Orthorhombic Rb2TlNO4 from first principles

Rb2TlNO4 was built from K2TlPO4 (Imm2; itself a constructed crystal) by replacing K by Rb, then replacing P by N.

We optimised the atoms and lattice with plane-wave r2SCAN in our DFT code, keeping the symmetry. We then ran the hybrid HSE06 (VASP) on the result.

Computing times, on virtual CPUs of a shared AMD EPYC server
Method | k-points | One run
r2SCAN (our DFT code) | 6×6×6 | 52 s on 1 CPU
r2SCAN+D3(BJ)-ATM (our DFT code) | 6×6×6 | 31 s on 1 CPU
mBEEF (VASP) | 6×6×6 | not given
PBEsol0 (VASP) | 3×3×3 | not given
HSE06 (VASP) | 3×3×3 | not given
HSE06+BSE (VASP) | 6×6×6 | not given
One run is the wall time to compute the 8-atom cell from scratch, at fixed geometry with those k-points, plus any analysis of its bands, orbitals and charges, which differs between methods. The time of a method with +BSE in its name includes its semilocal bands and screening, but not the run whose gap it borrows.

A machine-learned potential finds that this structure, once disturbed, distorts and gains at least 35 meV per atom. Spin-orbit coupling is left out of the properties listed below, though the crystal holds Tl.

Band gap (eV): r2SCAN gives 3.27, HSE06 gives 4.31
Formation energy (eV/atom): r2SCAN gives −0.852
Volume per atom (Å³): r2SCAN gives 17.60

In r2SCAN the gap is indirect; the valence edge is mainly O p; the conduction edge is mainly Tl p. The machine-learned potential MACE-MPA-0 disagrees on the volume per atom, giving 19.25 Å³. AFQMC in our DFT code has no result, as its inner shells' bands lie among the outer ones, which alone are walked. Excitons were added by the Bethe-Salpeter equation (HSE06+BSE, in VASP), on PBEsol bands moved rigidly to the gap of HSE06. In tests, such excitons' binding energies lay up to 35% above those of published calculations. The ions are held still. In a polar crystal their screening weakens the real binding, at times severalfold if it is well under 1 eV. The equation's k-mesh and limited bands can put its refractive index 5% off, or 10% near the absorption edge. HSE06's gap is often 1 to 3 eV too narrow in a wide-gap crystal, and about 1 eV in a thin film, which puts the excitons too low by as much, and an index up to 15% too high. In HSE06+BSE, the lowest direct exciton's binding energy is 0.86 eV, the lowest bright exciton's energy is 3.81 eV and the mean refractive index at 589 nm is 2.06. The binding energy counts from the smallest direct gap, and that exciton is dark or weak.

At 0 K, r2SCAN finds a vibration that is very soft or unstable, though PBEsol in our DFT code finds no imaginary vibration at the zone centre.

The crystal is orthorhombic (Imm2). Its primitive cell in JSON:
{"lattice_angstrom": [[-2.847, 4.1085, 3.0089], [2.847, -4.1085, 3.0089], [2.847, 4.1085, -3.0089]], "species": ["O", "O", "O", "O", "N", "Rb", "Rb", "Tl"], "fractional": [[0.7992, 0.0972, 0.2979], [0.7992, 0.5013, 0.7021], [0.9288, 0.5655, 0.3633], [0.2022, 0.5655, 0.6367], [0.9395, 0.4395, 0.5], [0.2563, 0.0144, 0.2419], [0.7725, 0.0144, 0.7581], [0.5136, 0.5136, 0.0]]}